Relaxed crystal structures

Ni3Ge (Pm-3m), relaxed in r2SCAN+rVV10:
{"group": "Pm-3m", "cell": {"a": 3.521}, "sites": [["Ni", "3c", 0, 0.5, 0.5], ["Ge", "1a", 0, 0, 0]]}

Li3Zn (I4/mmm), relaxed in r2SCAN+rVV10:
{"group": "I4/mmm", "cell": {"a": 4.169, "c": 7.46}, "sites": [["Li", "2a", 0, 0, 0], ["Li", "4d", 0, 0.5, 0.25], ["Zn", "2b", 0, 0, 0.5]]}

Li3Zn (Fm-3m), relaxed in r2SCAN+rVV10:
{"group": "Fm-3m", "cell": {"a": 6.378}, "sites": [["Zn", "4a", 0, 0, 0], ["Li", "4b", 0.5, 0.5, 0.5], ["Li", "8c", 0.25, 0.25, 0.25]]}

Ba3Ga4 (Immm), relaxed in r2SCAN+rVV10:
{"group": "Immm", "cell": {"a": 4.434, "b": 5.087, "c": 19.869}, "sites": [["Ba", "2a", 0, 0, 0], ["Ba", "4j", 0.5, 0, 0.1833], ["Ga", "4i", 0, 0, 0.4348], ["Ga", "4j", 0.5, 0, 0.3709]]}

WNi8 (I4/mmm), relaxed in r2SCAN+rVV10:
{"group": "I4/mmm", "cell": {"a": 7.459, "c": 3.508}, "sites": [["W", "2a", 0, 0, 0], ["Ni", "8h", 0.3328, 0.3328, 0], ["Ni", "8i", 0.3347, 0, 0]]}

WRu2 (I41/amd), relaxed in r2SCAN+rVV10:
{"group": "I4_1/amd", "origin": 2, "cell": {"a": 3.809, "c": 23.52}, "sites": [["W", "8e", 0, 0.25, 0.2957], ["Ru", "8e", 0, 0.25, 0.1257], ["Ru", "8e", 0, 0.25, 0.7928]]}

WRu2 (Cmcm), relaxed in r2SCAN+rVV10:
{"group": "Cmcm", "cell": {"a": 8.26, "b": 4.736, "c": 4.353}, "sites": [["W", "4c", 0, 0.3214, 0.25], ["Ru", "8g", 0.3312, 0.331, 0.25]]}

WRu2 (P21/m), relaxed in r2SCAN+rVV10:
{"group": "P2_1/m", "cell": {"a": 5.431, "b": 4.355, "c": 7.312, "beta": 100.15}, "sites": [["W", "2e", 0.1075, 0.25, 0.9247], ["W", "2e", 0.4502, 0.25, 0.2815], ["Ru", "2e", 0.6202, 0.25, 0.9388], ["Ru", "2e", 0.9477, 0.25, 0.2786], ["Ru", "2e", 0.2809, 0.25, 0.6072], ["Ru", "2e", 0.7799, 0.25, 0.6097]]}
